Relaxed crystal structures

Sc3In2Se6 (C2/m), relaxed in r2SCAN+rVV10:
{"group": "C2/m", "cell": {"a": 6.722, "b": 11.636, "c": 7.433, "beta": 107.62}, "sites": [["Sc", "2a", 0, 0, 0], ["Sc", "4g", 0, 0.3322, 0], ["In", "4h", 0, 0.1661, 0.5], ["Se", "4i", 0.2588, 0, 0.7869], ["Se", "8j", 0.2378, 0.168, 0.217]]}

InSbSe (P-3m1), relaxed in r2SCANh:
{"group": "P-3m1", "cell": {"a": 4.067, "c": 13.895}, "sites": [["In", "2c", 0, 0, 0.1005], ["Se", "2d", "1/3", "2/3", 0.1895], ["Sb", "2d", "1/3", "2/3", 0.5581]]}

Bi2In2Se5 (P-3m1), relaxed in r2SCAN+rVV10:
{"group": "P-3m1", "cell": {"a": 4.091, "c": 18.243}, "sites": [["In", "2c", 0, 0, 0.0764], ["Se", "2d", "1/3", "2/3", 0.1436], ["Se", "2d", "1/3", "2/3", 0.6937], ["Bi", "2d", "1/3", "2/3", 0.3928], ["Se", "1b", 0, 0, 0.5]]}

HgIn2Se3 (Pmma), relaxed in r2SCAN+rVV10:
{"group": "Pmma", "cell": {"a": 14.13, "b": 4.119, "c": 6.406}, "sites": [["Hg", "2f", 0.25, 0.5, 0.4257], ["In", "4i", 0.0914, 0, 0.911], ["Se", "2e", 0.25, 0, 0.1475], ["Se", "4j", 0.0987, 0.5, 0.66]]}

Cu2InSe3 (Cc), relaxed in r2SCAN+rVV10:
{"group": "Cc", "cell": {"a": 6.96, "b": 12.005, "c": 6.896, "beta": 109.47}, "sites": [["Cu", "4a", 0, 0.0812, 0], ["Cu", "4a", 0.0126, 0.2466, 0.5015], ["In", "4a", 0.0157, 0.4089, 0.0132], ["Se", "4a", 0.3676, 0.0935, 0.1111], ["Se", "4a", 0.3729, 0.2658, 0.6374], ["Se", "4a", 0.4094, 0.4163, 0.1374]]}

Y2InSe (Cmcm), relaxed in r2SCAN+rVV10:
{"group": "Cmcm", "cell": {"a": 4.31, "b": 22.81, "c": 4.187}, "sites": [["Y", "4c", 0, 0.0692, 0.25], ["Y", "4c", 0, 0.3177, 0.25], ["In", "4c", 0, 0.4559, 0.25], ["Se", "4c", 0, 0.193, 0.25]]}

Y2InSe (R-3m), relaxed in r2SCAN+rVV10:
{"group": "R-3m", "cell": {"a": 3.96, "c": 23.247}, "sites": [["Se", "3a", 0, 0, 0], ["In", "3b", 0, 0, 0.5], ["Y", "6c", 0, 0, 0.2582]]}
